Relaxed structures from a DFT study of AlMe2Cl adsorbed on amorphous Si3N4 with 4.3 F and 4.3 NH per nm²

They can include metastable forms and reference structures, such as a clean host or a free molecule. Learned potentials proposed many of the starting structures, and made any amorphous part.

A slab (AlC2ClF5H24N41Si31), relaxed in r2SCAN+rVV10 with the first 39 atoms held:
105
Lattice="10.7284 0 0 0.5929 10.8538 0 0 0 30" pbc="T T F"
H 2.188 4.547 5
H 5.754 2.33 5.18
H 10.494 4.261 5.169
H 3.997 7.335 5.398
H 6.981 8.052 5.417
H 3.483 2.948 5.589
H 6.258 10.457 5.727
H 5.228 4.859 5.786
Si 1.007 4.577 5.898
H 1.956 8.568 6.009
H 10.335 1.802 6.179
N 3.734 6.919 6.282
Si 5.192 1.868 6.478
N 3.711 2.662 6.536
N 8.811 6.255 6.483
H 2.967 10.382 6.474
N 5.474 0.144 6.553
H 8.732 0.884 6.606
H 11.187 8.916 6.608
N 0.959 6.191 6.706
Si 7.428 7.49 6.714
N 8.138 0.096 6.828
Si 4.791 5.75 6.882
Si 2.231 7.385 6.867
N 10.335 8.554 7.019
N 1.193 3.546 7.276
Si 10.277 6.88 7.401
N 3.258 10.443 7.433
Si 10.619 2.415 7.501
N 6.178 6.616 7.522
Si 6.697 0.455 7.707
N 6.376 2.136 7.84
Si 2.889 3.427 7.774
Si 9.291 9.658 7.783
Si 8.696 4.95 7.914
N 7.897 8.588 7.904
N 9.094 3.269 7.985
N 3.942 4.813 8.137
N 2.371 7.853 8.543
Si 2.261 0.796 8.622
N 0.537 1.136 8.566
Si 3.486 9.262 8.636
Si 7.495 3.034 8.821
N 9.791 5.962 8.792
N 7.269 4.742 8.88
N 3.085 2.264 8.998
N 4.98 8.639 9.028
Si 6.64 8.919 9.038
Si 6.423 6.201 9.213
N 7.106 10.532 9.347
N 9.648 10.492 9.321
Si 3.933 5.089 9.827
N 3.406 10.555 9.819
Si 10.511 0.27 9.907
Si 1.968 7.053 10.091
N 7.052 7.585 10.08
N 5.01 6.29 10.238
N 2.302 5.331 10.269
N 7.785 2.462 10.424
Si 10.012 5.746 10.458
Si 8.42 10.312 10.528
Si 3.657 2.455 10.628
N 4.651 3.798 10.639
Si 4.701 7.942 10.64
N 11.109 7.046 10.725
N 0.934 9.703 10.689
N 10.499 4.113 10.829
N 3.025 7.987 11.134
N 4.739 1.265 11.213
Si 9.413 2.758 11.241
N 10.47 1.373 11.262
Si 1.431 4.242 11.34
Si 4.366 10.71 11.28
Si 10.63 8.538 11.415
N 8.967 8.841 11.381
Si 6.462 1.731 11.489
H 5.002 4.078 11.549
N 8.707 6.016 11.537
Si 7.917 7.503 11.522
N 2.206 2.71 11.555
N 5.245 9.273 11.625
Si 2.155 9.353 11.847
N 7.309 0.328 11.881
Si 1.262 1.415 12.222
N 2.905 10.841 12.326
H 8.684 5.435 12.366
H 5.627 9.166 12.556
F 6.314 2.758 12.69
F 8.967 3.059 12.734
H 7.705 0.111 12.797
F 1.414 4.965 12.764
F 7.007 7.555 12.827
N 0.928 8.584 12.907
H 1.205 7.63 13.15
F 0.83 1.846 13.671
H 9.065 7.348 14.455
Cl 9.705 10.78 14.482
Al 10.99 9.043 14.773
H 10.525 6.499 14.967
C 9.943 7.418 15.107
H 2.384 10.367 15.363
H 2.628 8.651 15.695
C 1.897 9.466 15.749
H 9.557 7.384 16.129
H 1.707 9.641 16.811

A slab (AlC2ClF5H24N41Si31), relaxed in r2SCAN+rVV10 with the first 39 atoms held:
105
Lattice="10.7284 0 0 0.5929 10.8538 0 0 0 30" pbc="T T F"
H 2.188 4.547 5
H 5.754 2.33 5.18
H 10.494 4.261 5.169
H 3.997 7.335 5.398
H 6.981 8.052 5.417
H 3.483 2.948 5.589
H 6.258 10.457 5.727
H 5.228 4.859 5.786
Si 1.007 4.577 5.898
H 1.956 8.568 6.009
H 10.335 1.802 6.179
N 3.734 6.919 6.282
Si 5.192 1.868 6.478
N 3.711 2.662 6.536
N 8.811 6.255 6.483
H 2.967 10.382 6.474
N 5.474 0.144 6.553
H 8.732 0.884 6.606
H 11.187 8.916 6.608
N 0.959 6.191 6.706
Si 7.428 7.49 6.714
N 8.138 0.096 6.828
Si 4.791 5.75 6.882
Si 2.231 7.385 6.867
N 10.335 8.554 7.019
N 1.193 3.546 7.276
Si 10.277 6.88 7.401
N 3.258 10.443 7.433
Si 10.619 2.415 7.501
N 6.178 6.616 7.522
Si 6.697 0.455 7.707
N 6.376 2.136 7.84
Si 2.889 3.427 7.774
Si 9.291 9.658 7.783
Si 8.696 4.95 7.914
N 7.897 8.588 7.904
N 9.094 3.269 7.985
N 3.942 4.813 8.137
N 2.371 7.853 8.543
Si 2.261 0.796 8.621
N 0.537 1.135 8.564
Si 3.487 9.261 8.635
Si 7.494 3.035 8.818
N 9.79 5.962 8.792
N 7.267 4.741 8.876
N 3.082 2.266 9.001
N 4.982 8.641 9.029
Si 6.643 8.918 9.041
Si 6.427 6.203 9.215
N 7.107 10.532 9.349
N 9.646 10.493 9.321
Si 3.932 5.093 9.826
N 3.407 10.555 9.818
Si 10.512 0.268 9.902
Si 1.964 7.054 10.094
N 7.06 7.585 10.08
N 5.011 6.292 10.236
N 2.3 5.332 10.268
N 7.783 2.462 10.421
Si 10.003 5.748 10.46
Si 8.421 10.312 10.528
Si 3.654 2.459 10.631
N 4.648 3.801 10.642
Si 4.701 7.942 10.639
N 11.105 7.045 10.731
N 0.933 9.7 10.681
N 10.496 4.115 10.834
N 3.025 7.988 11.133
N 4.739 1.269 11.212
Si 9.412 2.76 11.24
N 10.47 1.37 11.259
Si 1.429 4.249 11.344
Si 4.37 10.712 11.274
Si 10.628 8.537 11.42
N 8.963 8.85 11.396
Si 6.46 1.744 11.484
N 8.682 6 11.525
Si 7.915 7.501 11.535
N 2.204 2.713 11.564
H 4.997 4.086 11.552
N 5.248 9.276 11.622
Si 2.158 9.359 11.836
N 7.322 0.348 11.878
Si 1.264 1.412 12.213
N 2.911 10.844 12.32
H 8.78 5.526 12.418
H 5.596 9.152 12.564
F 6.31 2.763 12.692
F 8.971 3.03 12.74
H 7.601 0.069 12.81
F 1.42 4.967 12.767
F 6.97 7.558 12.811
N 0.935 8.612 12.903
H 1.205 7.662 13.175
F 0.801 1.792 13.671
H 9.312 0.453 13.797
H 8.642 10.318 14.584
C 9.694 10.625 14.624
Cl 9.644 7.203 14.669
Al 10.853 9.044 14.712
H 9.209 0.374 15.531
H 2.343 9.804 15.73
H 2.244 8.043 15.787
C 1.663 8.963 15.905
H 1.372 9.013 16.958

A slab (AlC2ClF5H24N41Si31), relaxed in r2SCAN+rVV10 with the first 39 atoms held:
105
Lattice="10.7284 0 0 0.5929 10.8538 0 0 0 30" pbc="T T F"
H 2.188 4.547 5
H 5.754 2.33 5.18
H 10.494 4.261 5.169
H 3.997 7.335 5.398
H 6.981 8.052 5.417
H 3.483 2.948 5.589
H 6.258 10.457 5.727
H 5.228 4.859 5.786
Si 1.007 4.577 5.898
H 1.956 8.568 6.009
H 10.335 1.802 6.179
N 3.734 6.919 6.282
Si 5.192 1.868 6.478
N 3.711 2.662 6.536
N 8.811 6.255 6.483
H 2.967 10.382 6.474
N 5.474 0.144 6.553
H 8.732 0.884 6.606
H 11.187 8.916 6.608
N 0.959 6.191 6.706
Si 7.428 7.49 6.714
N 8.138 0.096 6.828
Si 4.791 5.75 6.882
Si 2.231 7.385 6.867
N 10.335 8.554 7.019
N 1.193 3.546 7.276
Si 10.277 6.88 7.401
N 3.258 10.443 7.433
Si 10.619 2.415 7.501
N 6.178 6.616 7.522
Si 6.697 0.455 7.707
N 6.376 2.136 7.84
Si 2.889 3.427 7.774
Si 9.291 9.658 7.783
Si 8.696 4.95 7.914
N 7.897 8.588 7.904
N 9.094 3.269 7.985
N 3.942 4.813 8.137
N 2.371 7.853 8.543
Si 2.261 0.796 8.621
N 0.537 1.135 8.564
Si 3.487 9.261 8.635
Si 7.494 3.035 8.818
N 9.79 5.962 8.792
N 7.267 4.741 8.876
N 3.082 2.266 9.001
N 4.982 8.641 9.029
Si 6.643 8.918 9.041
Si 6.427 6.203 9.215
N 7.107 10.532 9.349
N 9.646 10.493 9.321
Si 3.932 5.092 9.826
N 3.407 10.555 9.818
Si 10.512 0.268 9.902
Si 1.964 7.054 10.093
N 7.06 7.585 10.08
N 5.011 6.292 10.236
N 2.3 5.332 10.268
N 7.783 2.462 10.421
Si 10.003 5.748 10.46
Si 8.421 10.312 10.528
Si 3.654 2.459 10.632
N 4.648 3.801 10.643
Si 4.701 7.942 10.639
N 11.105 7.045 10.731
N 0.933 9.7 10.68
N 10.496 4.115 10.834
N 3.025 7.988 11.133
N 4.739 1.269 11.212
Si 9.412 2.76 11.24
N 10.47 1.37 11.258
Si 1.429 4.248 11.345
Si 4.37 10.712 11.274
Si 10.628 8.537 11.419
N 8.963 8.85 11.395
Si 6.46 1.745 11.484
N 8.683 6.001 11.525
Si 7.915 7.501 11.535
N 2.204 2.713 11.565
H 4.997 4.086 11.552
N 5.248 9.276 11.622
Si 2.158 9.359 11.836
N 7.322 0.349 11.878
Si 1.264 1.411 12.213
N 2.911 10.844 12.32
H 8.781 5.527 12.418
H 5.596 9.152 12.564
F 6.31 2.763 12.692
F 8.971 3.03 12.74
H 7.601 0.07 12.81
F 1.42 4.967 12.767
F 6.972 7.56 12.812
N 0.934 8.612 12.902
H 1.203 7.663 13.175
F 0.799 1.79 13.671
H 9.298 0.455 13.822
H 8.626 10.282 14.56
C 9.672 10.605 14.629
Cl 9.659 7.189 14.673
Al 10.851 9.04 14.712
H 9.156 0.335 15.552
H 2.334 9.83 15.723
H 2.261 8.068 15.776
C 1.667 8.979 15.899
H 1.381 9.022 16.953

A slab (AlC2ClF5H24N41Si31), relaxed in r2SCAN+rVV10 with the first 39 atoms held:
105
Lattice="10.7284 0 0 0.5929 10.8538 0 0 0 30" pbc="T T F"
H 2.188 4.547 5
H 5.754 2.33 5.18
H 10.494 4.261 5.169
H 3.997 7.335 5.398
H 6.981 8.052 5.417
H 3.483 2.948 5.589
H 6.258 10.457 5.727
H 5.228 4.859 5.786
Si 1.007 4.577 5.898
H 1.956 8.568 6.009
H 10.335 1.802 6.179
N 3.734 6.919 6.282
Si 5.192 1.868 6.478
N 3.711 2.662 6.536
N 8.811 6.255 6.483
H 2.967 10.382 6.474
N 5.474 0.144 6.553
H 8.732 0.884 6.606
H 11.187 8.916 6.608
N 0.959 6.191 6.706
Si 7.428 7.49 6.714
N 8.138 0.096 6.828
Si 4.791 5.75 6.882
Si 2.231 7.385 6.867
N 10.335 8.554 7.019
N 1.193 3.546 7.276
Si 10.277 6.88 7.401
N 3.258 10.443 7.433
Si 10.619 2.415 7.501
N 6.178 6.616 7.522
Si 6.697 0.455 7.707
N 6.376 2.136 7.84
Si 2.889 3.427 7.774
Si 9.291 9.658 7.783
Si 8.696 4.95 7.914
N 7.897 8.588 7.904
N 9.094 3.269 7.985
N 3.942 4.813 8.137
N 2.371 7.853 8.543
Si 2.261 0.796 8.621
N 0.537 1.135 8.564
Si 3.487 9.261 8.635
Si 7.494 3.035 8.818
N 9.79 5.962 8.792
N 7.267 4.741 8.876
N 3.082 2.266 9.001
N 4.982 8.641 9.029
Si 6.643 8.918 9.041
Si 6.427 6.203 9.215
N 7.107 10.532 9.349
N 9.646 10.493 9.321
Si 3.932 5.093 9.826
N 3.407 10.555 9.818
Si 10.512 0.267 9.902
Si 1.964 7.054 10.094
N 7.06 7.585 10.08
N 5.011 6.292 10.236
N 2.3 5.332 10.268
N 7.783 2.462 10.421
Si 10.002 5.748 10.46
Si 8.421 10.312 10.528
Si 3.654 2.459 10.632
N 4.648 3.801 10.643
Si 4.701 7.942 10.639
N 11.105 7.045 10.731
N 0.933 9.7 10.682
N 10.496 4.115 10.834
N 3.025 7.988 11.134
N 4.739 1.269 11.211
Si 9.412 2.76 11.24
N 10.47 1.37 11.258
Si 1.429 4.248 11.344
Si 4.37 10.712 11.274
Si 10.628 8.537 11.421
N 8.963 8.85 11.396
Si 6.46 1.744 11.484
N 8.682 6 11.524
Si 7.915 7.501 11.536
N 2.204 2.713 11.564
H 4.996 4.086 11.552
N 5.248 9.276 11.622
Si 2.157 9.358 11.837
N 7.323 0.349 11.878
Si 1.264 1.411 12.213
N 2.911 10.844 12.321
H 8.781 5.527 12.418
H 5.596 9.152 12.564
F 6.309 2.763 12.691
F 8.971 3.03 12.74
H 7.598 0.067 12.81
F 1.42 4.967 12.767
F 6.97 7.559 12.812
N 0.935 8.61 12.904
H 1.206 7.661 13.175
F 0.8 1.79 13.671
H 9.302 0.445 13.803
H 8.632 10.297 14.575
C 9.681 10.612 14.626
Cl 9.647 7.192 14.667
Al 10.848 9.037 14.715
H 9.183 0.358 15.536
H 2.24 8.042 15.792
H 2.33 9.804 15.752
C 1.654 8.958 15.914
H 1.354 8.997 16.965

A slab (AlC2ClF5H24N41Si31), relaxed in r2SCAN+rVV10 with the first 39 atoms held:
105
Lattice="10.7284 0 0 0.5929 10.8538 0 0 0 30" pbc="T T F"
H 2.188 4.547 5
H 5.754 2.33 5.18
H 10.494 4.261 5.169
H 3.997 7.335 5.398
H 6.981 8.052 5.417
H 3.483 2.948 5.589
H 6.258 10.457 5.727
H 5.228 4.859 5.786
Si 1.007 4.577 5.898
H 1.956 8.568 6.009
H 10.335 1.802 6.179
N 3.734 6.919 6.282
Si 5.192 1.868 6.478
N 3.711 2.662 6.536
N 8.811 6.255 6.483
H 2.967 10.382 6.474
N 5.474 0.144 6.553
H 8.732 0.884 6.606
H 11.187 8.916 6.608
N 0.959 6.191 6.706
Si 7.428 7.49 6.714
N 8.138 0.096 6.828
Si 4.791 5.75 6.882
Si 2.231 7.385 6.867
N 10.335 8.554 7.019
N 1.193 3.546 7.276
Si 10.277 6.88 7.401
N 3.258 10.443 7.433
Si 10.619 2.415 7.501
N 6.178 6.616 7.522
Si 6.697 0.455 7.707
N 6.376 2.136 7.84
Si 2.889 3.427 7.774
Si 9.291 9.658 7.783
Si 8.696 4.95 7.914
N 7.897 8.588 7.904
N 9.094 3.269 7.985
N 3.942 4.813 8.137
N 2.371 7.853 8.543
Si 2.271 0.801 8.615
N 0.547 1.141 8.557
Si 3.483 9.265 8.643
Si 7.493 3.035 8.818
N 9.798 5.957 8.795
N 7.27 4.741 8.883
N 3.089 2.272 9.003
N 4.981 8.65 9.041
Si 6.639 8.917 9.04
Si 6.418 6.203 9.211
N 7.105 10.533 9.345
N 9.643 10.52 9.307
Si 3.93 5.094 9.829
N 3.425 10.573 9.81
Si 10.527 0.254 9.883
Si 1.952 7.084 10.109
N 7.056 7.579 10.073
N 5 6.301 10.213
N 2.296 5.344 10.288
N 7.785 2.455 10.424
Si 10.011 5.765 10.467
Si 8.428 10.333 10.513
Si 3.671 2.455 10.629
Si 4.682 7.941 10.649
N 0.959 9.68 10.611
N 4.646 3.809 10.658
N 11.098 7.057 10.759
N 10.497 4.122 10.856
N 3.016 8.013 11.131
N 4.751 1.266 11.222
N 10.478 1.362 11.24
Si 9.414 2.737 11.239
Si 1.434 4.215 11.287
Si 4.374 10.706 11.27
Si 10.632 8.579 11.444
N 8.954 8.864 11.362
Si 6.465 1.754 11.499
N 8.704 6.031 11.543
Si 7.915 7.521 11.514
N 2.206 2.704 11.558
H 4.92 4.127 11.589
N 5.263 9.269 11.634
N 7.386 0.389 11.888
Si 2.124 9.367 11.861
Si 1.261 1.391 12.202
H 8.591 5.398 12.323
N 2.924 10.848 12.313
H 5.453 9.1 12.616
F 6.313 2.769 12.707
F 8.98 3.043 12.737
F 1.448 4.886 12.825
H 7.986 10.758 12.772
F 7.058 7.597 12.853
N 0.848 8.814 12.878
Cl 4.36 5.876 13.468
F 0.756 1.787 13.644
H 0.931 8.179 13.658
H 3.386 2.651 14.38
Al 2.583 5.093 14.443
H 0.481 6.481 15.015
C 2.944 3.316 15.128
C 1.51 6.424 15.389
H 1.94 7.429 15.359
H 2.074 2.81 15.549
H 3.685 3.415 15.929
H 1.428 6.158 16.447
